Relaxed structures from a DFT study of Ru on Ga's site in InGaAs2 (P-4m2)

They can include metastable forms and reference structures, such as a clean host or a free molecule. Learned potentials proposed many of the starting structures, and made any amorphous part.

A periodic cell (As128Ga63In64Ru, net moment 1 μB), relaxed in DD-r2SCAN (8% exact exchange):
256
Lattice="-16.578 0 11.8196 16.578 0 11.8196 0 16.578 -11.8196" pbc="T T T"
As 0 14.485 -10.222
As 2.072 16.54 -7.603
As -2.073 16.571 -7.505
In -0.004 12.424 -5.909
In 0.022 16.57 -5.942
In 4.122 16.57 -5.942
As 0.001 6.213 -4.31
As -4.147 10.36 -4.317
As -0.003 10.355 -4.313
As 4.146 10.355 -4.313
As -8.297 14.512 -4.307
As -4.149 14.505 -4.316
As 0.005 14.506 -4.328
As 4.138 14.506 -4.328
As 8.292 14.505 -4.316
Ga -6.217 10.361 -2.955
Ga -2.075 10.361 -2.956
Ga 2.072 10.361 -2.955
Ga -6.221 14.507 -2.953
Ga -2.072 14.511 -2.964
Ga 2.072 14.505 -2.961
Ga 6.215 14.511 -2.964
Ga 10.364 14.507 -2.953
Ga -2.064 6.211 -2.942
Ga 2.072 6.216 -2.947
Ga -10.371 14.512 -2.942
As -2.077 8.291 -1.594
As 2.072 8.292 -1.593
As -6.216 12.433 -1.594
As -2.071 12.438 -1.601
As 2.072 12.436 -1.597
As 6.215 12.438 -1.601
In 0.021 0.009 0.042
In -4.141 4.144 0.005
In 0.021 4.136 0.042
In 4.122 4.136 0.042
In -4.147 8.29 0.002
In -0.004 8.299 -0.004
In 4.148 8.299 -0.004
In 8.291 8.29 0.002
In -8.287 12.433 0.002
In -4.142 12.436 -0.003
In -0.002 12.44 -0.004
In 4.145 12.44 -0.004
In 8.286 12.436 -0.003
In 12.43 12.433 0.002
As -4.115 2.072 1.6
As -8.293 6.214 1.591
As -4.147 6.218 1.596
As 0.001 6.237 1.597
As 4.143 6.237 1.597
As 8.291 6.218 1.596
As -12.434 10.351 1.593
As -8.29 10.358 1.594
As -4.145 10.364 1.594
As -0.001 10.371 1.593
As 4.145 10.371 1.593
As 8.288 10.364 1.594
As 12.433 10.358 1.594
As -12.435 14.485 1.597
As -8.287 14.504 1.596
As -4.142 14.509 1.591
As 0 14.513 1.591
As 4.143 14.513 1.591
As 8.285 14.509 1.591
As 12.431 14.504 1.596
As 0.121 2.072 1.678
As 4.022 2.072 1.678
Ga -6.202 2.072 2.958
Ga -2.035 2.072 2.968
Ga 6.178 2.072 2.968
Ga -6.22 6.216 2.954
Ga -2.072 6.224 2.953
Ga 6.216 6.224 2.953
Ga 2.072 6.298 2.957
Ga -10.362 10.356 2.955
Ga -6.217 10.361 2.956
Ga -2.072 10.367 2.955
Ga 2.072 10.397 2.952
Ga 6.216 10.367 2.955
Ga 10.361 10.361 2.956
Ga -14.506 14.425 2.957
Ga -10.362 14.498 2.953
Ga -6.214 14.506 2.954
Ga -2.071 14.51 2.953
Ga 2.072 14.521 2.953
Ga 6.214 14.51 2.953
Ga 10.358 14.506 2.954
Ga 14.506 14.498 2.953
Ru 2.072 2.072 3.066
As 2.072 4.182 4.217
As -6.218 4.145 4.317
As -2.073 4.152 4.315
As 6.216 4.152 4.315
As -10.362 8.284 4.316
As -6.221 8.287 4.316
As -2.076 8.295 4.316
As 2.072 8.346 4.326
As 6.219 8.295 4.316
As 10.365 8.287 4.317
As -14.506 12.376 4.326
As -10.359 12.428 4.316
As -6.213 12.435 4.316
As -2.072 12.439 4.316
As 6.216 12.439 4.316
As 10.356 12.435 4.317
As 14.502 12.428 4.316
As 2.072 12.458 4.319
As -10.362 16.571 4.315
In -8.292 0.003 5.914
In -4.145 -0.001 5.91
In 8.288 -0.001 5.91
In -12.434 4.14 5.914
In -8.292 4.141 5.914
In -4.145 4.145 5.91
In 8.288 4.145 5.91
In 12.435 4.141 5.914
In 0.022 4.152 5.877
In 4.122 4.152 5.877
In -12.433 8.283 5.912
In -8.293 8.283 5.914
In -4.148 8.29 5.909
In -0.004 8.299 5.91
In 4.148 8.299 5.911
In 8.291 8.29 5.909
In 12.436 8.283 5.914
In 16.576 8.283 5.912
In -12.43 12.424 5.911
In -8.287 12.432 5.909
In -4.142 12.439 5.914
In -0.002 12.44 5.912
In 4.145 12.44 5.912
In 8.285 12.439 5.914
In 12.43 12.432 5.909
As -12.436 2.072 7.513
As -8.296 2.072 7.513
As -4.147 2.072 7.501
As 0.009 2.072 7.471
As 4.134 2.072 7.471
As 8.291 2.072 7.501
As 12.44 2.072 7.513
As -12.436 6.213 7.509
As -8.297 6.211 7.512
As -4.149 6.217 7.503
As 0.005 6.216 7.492
As 4.138 6.216 7.492
As 8.292 6.217 7.503
As 12.44 6.211 7.512
As -8.288 10.36 7.503
As -4.147 10.362 7.503
As -0.003 10.367 7.507
As 4.146 10.367 7.507
As 8.29 10.362 7.503
As -4.138 14.512 7.512
As 0.001 14.51 7.509
As 4.142 14.51 7.509
Ga -2.064 2.072 8.844
Ga 2.072 2.072 8.844
Ga 6.207 2.072 8.844
Ga -14.506 2.072 8.88
Ga -10.369 2.072 8.88
Ga -6.219 2.072 8.866
Ga 10.363 2.072 8.866
Ga 14.512 2.072 8.88
Ga -10.371 6.211 8.878
Ga -6.221 6.215 8.867
Ga -2.072 6.211 8.856
Ga 2.072 6.217 8.859
Ga 6.215 6.211 8.856
Ga 10.364 6.215 8.867
Ga -10.359 10.361 8.863
Ga -6.217 10.361 8.865
Ga -2.075 10.361 8.863
Ga 2.072 10.362 8.865
Ga 6.219 10.361 8.863
Ga -2.064 14.512 8.878
Ga 2.072 14.507 8.872
As -6.221 0.001 10.228
As -2.071 0.005 10.215
As 2.072 0.004 10.214
As 6.214 0.005 10.215
As 10.364 0.001 10.228
As -14.506 4.146 10.238
As -6.221 4.143 10.228
As -2.07 4.139 10.215
As 2.072 4.141 10.214
As 6.214 4.139 10.215
As 10.364 4.143 10.228
As -10.358 8.291 10.225
As -6.216 8.289 10.225
As -2.071 8.284 10.219
As 2.072 8.287 10.222
As 6.215 8.284 10.219
As 10.36 8.289 10.225
As -6.218 12.433 10.225
As -2.077 12.431 10.225
As 2.072 12.431 10.227
As 6.22 12.431 10.225
As 2.072 16.576 10.238
As -10.379 0.007 10.25
As -10.379 4.138 10.25
As 14.523 4.138 10.25
In -8.294 0.001 11.824
In -4.142 0.003 11.815
In 0.001 0.004 11.811
In 4.142 0.004 11.811
In 8.286 0.003 11.815
In 12.437 0.001 11.825
In -8.294 4.144 11.824
In -4.142 4.142 11.815
In 0.001 4.141 11.811
In 4.142 4.141 11.811
In 8.286 4.141 11.815
In -4.142 8.286 11.817
In -0.002 8.282 11.816
In 4.145 8.282 11.816
In 8.286 8.286 11.817
In -0.004 12.423 11.815
In 4.148 12.423 11.815
In -12.456 0.009 11.861
As -8.319 2.072 13.42
As -4.156 2.072 13.414
As -0.003 2.072 13.411
As 4.146 2.072 13.411
As 8.299 2.072 13.414
As -4.142 6.214 13.411
As 0 6.21 13.41
As 4.143 6.21 13.41
As -0.001 10.351 13.412
Ga -6.233 2.072 14.778
Ga -2.077 2.072 14.774
Ga 2.072 2.072 14.773
Ga 6.221 2.072 14.774
Ga -6.214 6.216 14.773
Ga -2.071 6.213 14.773
Ga 2.072 6.202 14.772
Ga 6.214 6.213 14.773
Ga 2.072 10.325 14.772
Ga -2.072 10.356 14.774
As -6.217 0 16.136
As -2.072 0.002 16.136
As 2.072 0.007 16.138
As 6.216 0.002 16.136
As 10.36 0 16.137
As -6.216 4.145 16.136
As -2.072 4.142 16.136
As 2.072 4.137 16.138
As 6.215 4.142 16.136
As -2.072 8.283 16.135
As 2.072 8.264 16.138
In -4.143 0.003 17.733
In -0.001 0.004 17.734
In 4.144 0.004 17.734
In -0.001 4.14 17.734
As 0.002 2.072 19.333
As -2.055 0.007 22.07

A periodic cell (As128Ga63In64Ru, charge +1), relaxed in r2SCAN:
256
Lattice="-16.6121 0 11.8449 16.6121 0 11.8449 0 16.6121 -11.8449" pbc="T T T"
As -0.006 14.532 -10.247
As -2.081 16.607 -7.519
In -0.001 8.309 -5.925
In -0.003 12.459 -5.927
As 0.001 6.23 -4.326
As -4.154 10.382 -4.323
As 0 10.384 -4.326
As 4.152 10.384 -4.326
As -8.313 14.54 -4.318
As -4.157 14.533 -4.322
As 0.007 14.539 -4.334
As 4.145 14.539 -4.334
As 8.309 14.533 -4.322
Ga -2.067 6.231 -2.956
Ga 2.076 6.238 -2.968
Ga -6.23 10.382 -2.961
Ga -2.077 10.388 -2.964
Ga 2.076 10.388 -2.965
Ga 6.229 10.388 -2.964
Ga -6.235 14.535 -2.957
Ga -2.079 14.545 -2.966
Ga 2.076 14.541 -2.961
Ga 6.231 14.545 -2.966
Ga 10.387 14.535 -2.957
As -2.079 8.309 -1.6
As 2.076 8.31 -1.602
As -6.229 12.459 -1.598
As -2.073 12.465 -1.604
As 2.076 12.462 -1.601
As 6.225 12.465 -1.604
In -4.154 4.156 0.005
In 0.014 4.16 0.003
In 4.138 4.16 0.003
In -4.155 8.309 0
In -0.001 8.314 -0.008
In 4.153 8.313 -0.008
In 8.307 8.309 0
In -8.305 12.456 0
In -4.151 12.462 -0.003
In 0 12.462 -0.002
In 4.152 12.462 -0.002
In 8.303 12.462 -0.003
In 12.457 12.456 0
In -16.598 16.605 0.003
In -12.474 16.605 0.003
In -8.306 16.609 0.005
In 12.458 16.609 0.005
As -4.136 2.076 1.6
As -8.307 6.23 1.599
As -4.156 6.233 1.599
As -0.006 6.233 1.598
As 4.158 6.233 1.597
As 8.308 6.233 1.599
As -12.458 10.383 1.598
As -8.307 10.38 1.597
As -4.154 10.385 1.597
As -0.002 10.382 1.598
As 4.154 10.382 1.598
As 8.305 10.385 1.597
As 12.458 10.38 1.597
As -12.454 14.532 1.597
As -8.304 14.532 1.599
As -4.153 14.535 1.599
As -0.001 14.534 1.6
As 4.153 14.534 1.6
As 8.305 14.535 1.599
As 12.456 14.532 1.599
As 0.086 2.076 1.661
As 4.066 2.076 1.661
Ga 2.076 6.224 2.937
Ga -14.536 14.541 2.937
Ga -6.221 2.076 2.97
Ga -2.072 2.076 2.986
Ru 2.076 2.077 2.962
Ga 6.223 2.077 2.986
Ga -10.383 6.23 2.962
Ga -6.232 6.232 2.963
Ga -2.083 6.236 2.962
Ga 6.235 6.236 2.962
Ga 10.384 6.232 2.963
Ga -14.536 10.392 2.953
Ga -10.381 10.381 2.96
Ga -6.23 10.383 2.962
Ga -2.08 10.384 2.961
Ga 2.076 10.373 2.954
Ga 6.231 10.384 2.961
Ga 10.382 10.382 2.962
Ga 14.533 10.381 2.961
Ga -10.377 14.529 2.962
Ga -6.228 14.533 2.962
Ga -2.078 14.535 2.962
Ga 2.076 14.53 2.959
Ga 6.229 14.535 2.962
Ga 10.38 14.533 2.963
Ga 14.529 14.529 2.962
As 2.076 0.086 4.262
As 2.076 4.067 4.262
As -6.23 4.154 4.325
As -2.081 4.158 4.326
As 6.233 4.158 4.326
As -10.383 8.305 4.324
As -6.233 8.306 4.326
As -2.08 8.309 4.324
As 2.076 8.288 4.324
As 6.232 8.309 4.324
As 10.385 8.306 4.326
As 2.076 12.449 4.322
As -14.536 12.477 4.323
As -10.38 12.457 4.324
As -6.228 12.459 4.326
As -2.078 12.46 4.324
As 6.23 12.46 4.324
As 10.379 12.459 4.326
As 14.532 12.456 4.324
As -10.379 16.607 4.326
As 2.076 16.609 4.322
In -8.309 0.001 5.925
In -4.161 -0.001 5.931
In -0.007 0.014 5.92
In 4.159 0.014 5.92
In 8.313 -0.001 5.931
In -0.007 4.139 5.92
In 4.159 4.139 5.92
In -8.309 4.152 5.925
In -4.161 4.153 5.931
In 8.313 4.153 5.931
In 12.461 4.152 5.925
In -12.459 8.309 5.92
In -8.31 8.304 5.926
In -4.156 8.308 5.923
In -0.003 8.306 5.918
In 4.155 8.306 5.918
In 8.308 8.308 5.923
In 12.462 8.304 5.926
In -12.457 12.459 5.918
In -8.304 12.457 5.923
In -4.151 12.461 5.926
In -0.001 12.456 5.92
In 4.153 12.456 5.92
In 8.302 12.461 5.926
In 12.456 12.457 5.923
As -12.46 2.076 7.518
As -8.31 2.076 7.524
As -4.157 2.076 7.525
As -0.001 2.076 7.528
As 4.153 2.076 7.528
As 8.309 2.076 7.525
As 12.462 2.076 7.524
As -12.461 6.23 7.518
As -8.313 6.225 7.527
As -4.157 6.232 7.523
As 0.007 6.226 7.511
As 4.145 6.226 7.511
As 8.309 6.232 7.523
As 12.465 6.225 7.527
As -8.306 10.382 7.522
As -4.154 10.383 7.522
As 0 10.381 7.519
As 4.152 10.381 7.519
As 8.306 10.383 7.522
As -4.148 14.54 7.527
As 0.001 14.535 7.519
As 4.151 14.535 7.519
Ga -10.388 2.077 8.884
Ga -6.236 2.076 8.888
Ga -2.085 2.076 8.891
Ga 2.076 2.076 8.891
Ga 6.237 2.076 8.891
Ga 10.388 2.076 8.889
Ga -10.393 6.231 8.889
Ga -6.235 6.23 8.887
Ga -2.079 6.22 8.879
Ga 2.076 6.224 8.884
Ga 6.231 6.22 8.879
Ga 10.387 6.23 8.888
Ga -6.23 10.383 8.884
Ga -2.077 10.377 8.88
Ga 2.076 10.377 8.879
Ga 6.229 10.377 8.88
Ga -2.068 14.534 8.889
Ga 2.076 14.527 8.877
Ga 6.219 14.534 8.889
As -6.232 0 10.249
As -2.078 0.001 10.249
As 2.076 0 10.249
As 6.23 0.001 10.25
As 10.384 0 10.249
As -14.536 4.153 10.24
As -6.232 4.152 10.249
As -2.078 4.152 10.249
As 2.076 4.152 10.249
As 6.23 4.152 10.25
As 10.384 4.152 10.249
As -10.381 8.309 10.245
As -6.229 8.306 10.246
As -2.073 8.3 10.241
As 2.076 8.303 10.244
As 6.225 8.3 10.241
As 10.381 8.306 10.246
As -6.231 12.459 10.246
As -2.079 12.456 10.245
As 2.076 12.455 10.243
As 6.231 12.456 10.245
As -10.387 0.008 10.257
As -10.387 4.145 10.257
As 14.539 4.145 10.257
In -4.156 0 11.848
In -0.001 0 11.848
In 4.153 0 11.848
In 8.308 0 11.848
In -8.306 4.156 11.85
In -4.156 4.153 11.848
In -0.001 4.153 11.848
In 4.153 4.153 11.848
In 8.308 4.153 11.848
In -4.152 8.303 11.842
In 0 8.304 11.843
In 4.152 8.304 11.843
In 8.303 8.303 11.842
In -0.001 12.452 11.837
In 4.153 12.452 11.837
As -8.325 2.076 13.444
As -4.163 2.076 13.446
As -0.004 2.076 13.446
As 4.156 2.076 13.446
As 8.315 2.076 13.446
As -4.153 6.23 13.444
As -0.001 6.231 13.445
As 4.153 6.231 13.445
As -0.002 10.383 13.443
Ga -6.239 2.076 14.814
Ga -2.082 2.076 14.809
Ga 2.076 2.076 14.806
Ga 6.234 2.076 14.809
Ga -2.078 6.23 14.806
Ga 2.076 6.235 14.804
As -6.231 -0.001 16.17
As -2.078 0 16.168
As 6.23 0 16.168
As 10.383 -0.002 16.17
As -6.231 4.154 16.17
As -2.078 4.153 16.168
As 2.076 4.156 16.167
As 6.23 4.153 16.168
As -2.078 8.305 16.169
As 2.076 8.316 16.167
In -4.151 0.001 17.77
In -0.001 0 17.765
In 4.152 0 17.765
In -0.001 4.153 17.765
In 4.152 4.153 17.765
As 0 2.077 19.363
Ga -2.072 2.077 20.729
Ga 2.076 2.077 20.722
As -2.073 0.008 22.102
As 2.076 0 22.085

A periodic cell (As128Ga63In64Ru, net moment 1 μB), relaxed in r2SCAN:
256
Lattice="-16.6121 0 11.8449 16.6121 0 11.8449 0 16.6121 -11.8449" pbc="T T T"
As 0.001 14.517 -10.242
As 2.076 16.585 -7.621
As -2.077 16.605 -7.522
In 0.022 16.605 -5.955
In 4.13 16.605 -5.955
In -0.004 12.449 -5.922
As 0.001 6.226 -4.319
As -4.155 10.381 -4.325
As -0.003 10.376 -4.321
As 4.154 10.376 -4.321
As -8.313 14.541 -4.316
As -4.157 14.535 -4.325
As 0.005 14.536 -4.336
As 4.147 14.536 -4.336
As 8.309 14.535 -4.325
Ga 2.076 6.228 -2.954
Ga -6.23 10.383 -2.961
Ga -2.08 10.383 -2.962
Ga 2.076 10.382 -2.961
Ga -6.233 14.537 -2.959
Ga -2.076 14.541 -2.97
Ga 2.076 14.535 -2.967
Ga 6.228 14.541 -2.97
Ga 10.385 14.537 -2.959
Ga -2.068 6.224 -2.949
Ga -10.392 14.541 -2.949
As -2.081 8.308 -1.598
As 2.076 8.308 -1.597
As -6.229 12.459 -1.599
As -2.075 12.464 -1.605
As 2.076 12.461 -1.601
As 6.227 12.464 -1.605
In 0.02 0.01 0.041
In 0.02 4.143 0.041
In 4.132 4.143 0.041
In -4.15 4.152 0.005
In -4.156 8.306 0.002
In -0.004 8.315 -0.004
In 4.156 8.315 -0.004
In 8.308 8.306 0.002
In -8.304 12.459 0.002
In -4.151 12.462 -0.003
In -0.002 12.466 -0.004
In 4.153 12.465 -0.004
In 8.303 12.462 -0.003
In 12.456 12.459 0.002
As -4.124 2.076 1.604
As -8.31 6.227 1.596
As -4.155 6.231 1.6
As 0.001 6.248 1.602
As 4.151 6.248 1.602
As 8.307 6.231 1.6
As -12.459 10.373 1.597
As -8.307 10.38 1.598
As -4.153 10.385 1.598
As -0.001 10.392 1.597
As 4.153 10.392 1.597
As 8.305 10.385 1.598
As 12.459 10.38 1.598
As -12.462 14.517 1.602
As -8.305 14.534 1.6
As -4.151 14.539 1.596
As 0 14.542 1.595
As 4.152 14.542 1.595
As 8.303 14.538 1.596
As 12.457 14.534 1.6
As 0.124 2.076 1.684
As 4.028 2.076 1.684
Ga -6.215 2.076 2.964
Ga -2.039 2.076 2.973
Ga 6.191 2.077 2.973
Ga -6.233 6.229 2.96
Ga -2.076 6.236 2.96
Ga 6.228 6.236 2.96
Ga 2.076 6.306 2.966
Ga -10.384 10.377 2.961
Ga -6.23 10.383 2.962
Ga -2.077 10.388 2.961
Ga 2.076 10.418 2.959
Ga 6.229 10.388 2.961
Ga 10.382 10.383 2.962
Ga -14.536 14.459 2.966
Ga -10.384 14.529 2.96
Ga -6.228 14.536 2.96
Ga -2.075 14.54 2.96
Ga 6.227 14.54 2.96
Ga 10.38 14.536 2.96
Ga 14.536 14.529 2.96
Ga 2.076 14.551 2.959
Ru 2.076 2.076 3.068
As 2.076 4.18 4.224
As -6.231 4.153 4.325
As -2.077 4.16 4.323
As 6.229 4.16 4.323
As -10.384 8.301 4.324
As -6.234 8.304 4.324
As -2.08 8.312 4.324
As 6.231 8.312 4.324
As 10.386 8.304 4.325
As 2.076 8.362 4.334
As -14.536 12.403 4.334
As -10.381 12.453 4.324
As -6.226 12.461 4.324
As -2.077 12.464 4.324
As 2.076 12.484 4.327
As 6.228 12.464 4.324
As 10.378 12.461 4.325
As 14.533 12.453 4.324
As -10.383 16.606 4.323
In -8.309 0.003 5.926
In -4.153 -0.001 5.923
In 8.305 -0.001 5.923
In -12.46 4.149 5.927
In -8.309 4.15 5.926
In -4.153 4.154 5.923
In 0.022 4.16 5.89
In 4.13 4.16 5.89
In 8.305 4.154 5.923
In 12.46 4.15 5.926
In -12.459 8.3 5.924
In -8.31 8.301 5.926
In -4.156 8.307 5.921
In -0.004 8.316 5.923
In 4.156 8.316 5.923
In 8.308 8.307 5.921
In 12.462 8.301 5.926
In 16.611 8.3 5.924
In -12.456 12.449 5.923
In -8.304 12.458 5.921
In -4.15 12.464 5.926
In -0.002 12.465 5.924
In 4.153 12.465 5.924
In 8.302 12.464 5.926
In 12.456 12.458 5.921
As -12.462 2.077 7.53
As -8.313 2.077 7.529
As -4.156 2.077 7.518
As 0.008 2.077 7.49
As 4.144 2.077 7.49
As 8.308 2.077 7.518
As 12.465 2.077 7.529
As -12.461 6.226 7.526
As -8.313 6.224 7.529
As -4.157 6.23 7.52
As 0.005 6.229 7.509
As 4.147 6.229 7.509
As 8.309 6.23 7.52
As 12.465 6.224 7.529
As -8.305 10.381 7.52
As -4.155 10.384 7.52
As -0.003 10.389 7.524
As 4.154 10.389 7.524
As 8.307 10.384 7.52
As -4.147 14.541 7.529
As 0.001 14.54 7.526
As 4.151 14.54 7.526
Ga -14.536 2.077 8.899
Ga -10.39 2.077 8.897
Ga -6.232 2.076 8.885
Ga -2.069 2.077 8.864
Ga 2.076 2.077 8.864
Ga 6.221 2.077 8.864
Ga 10.384 2.076 8.885
Ga 14.541 2.077 8.897
Ga -10.392 6.224 8.896
Ga -6.233 6.228 8.886
Ga -2.076 6.224 8.875
Ga 2.076 6.23 8.878
Ga 6.228 6.224 8.875
Ga 10.385 6.228 8.886
Ga -10.381 10.383 8.882
Ga -6.23 10.383 8.884
Ga -2.08 10.383 8.882
Ga 2.076 10.383 8.884
Ga 6.231 10.383 8.882
Ga -2.068 14.541 8.896
Ga 2.076 14.537 8.891
As -6.233 0.001 10.249
As -2.075 0.005 10.237
As 2.076 0.003 10.236
As 6.227 0.005 10.237
As 10.385 0.001 10.249
As -2.075 4.148 10.237
As 2.076 4.15 10.236
As 6.227 4.148 10.237
As -6.233 4.152 10.249
As 10.385 4.152 10.249
As -10.379 8.308 10.247
As -6.229 8.306 10.246
As -2.075 8.301 10.239
As 2.076 8.304 10.243
As 6.227 8.301 10.24
As 10.381 8.306 10.246
As -6.231 12.459 10.246
As -2.081 12.457 10.247
As 2.076 12.457 10.248
As 6.233 12.457 10.247
As -10.399 0.007 10.269
As -10.399 4.147 10.269
As 14.551 4.147 10.27
As -14.536 4.155 10.259
As 2.076 16.61 10.259
In -8.311 0.001 11.849
In -4.151 0.003 11.84
In 0.001 0.003 11.837
In 4.151 0.003 11.837
In 8.303 0.003 11.84
In 12.462 0.001 11.849
In 0.001 4.15 11.837
In 4.151 4.15 11.837
In -8.311 4.152 11.849
In -4.151 4.15 11.84
In 8.303 4.15 11.84
In -4.151 8.303 11.842
In -0.002 8.3 11.841
In 4.153 8.3 11.841
In 8.303 8.303 11.842
In -0.004 12.45 11.841
In 4.156 12.45 11.841
In -12.48 0.01 11.886
As -8.336 2.077 13.449
As -4.164 2.077 13.443
As -0.003 2.077 13.441
As 4.155 2.077 13.441
As 8.316 2.076 13.443
As -4.151 6.227 13.441
As 0 6.223 13.44
As 4.152 6.223 13.44
As -0.001 10.373 13.442
Ga -6.246 2.077 14.809
Ga -2.082 2.077 14.806
Ga 2.076 2.077 14.805
Ga 6.233 2.077 14.806
Ga -6.228 6.229 14.805
Ga -2.075 6.226 14.805
Ga 2.076 6.215 14.804
Ga 6.227 6.226 14.805
Ga 2.076 10.347 14.804
Ga -2.077 10.377 14.806
As -6.23 0 16.17
As -2.077 0.002 16.17
As 2.076 0.007 16.172
As 6.228 0.002 16.17
As 10.382 0 16.17
As 2.076 4.146 16.172
As -6.23 4.153 16.17
As -2.077 4.151 16.17
As 6.228 4.151 16.17
As -2.077 8.301 16.169
As 2.076 8.282 16.172
In -4.152 0.003 17.771
In -0.001 0.004 17.772
In 4.153 0.004 17.772
In -0.001 4.149 17.772
As 0.002 2.077 19.375
As -2.061 0.007 22.114
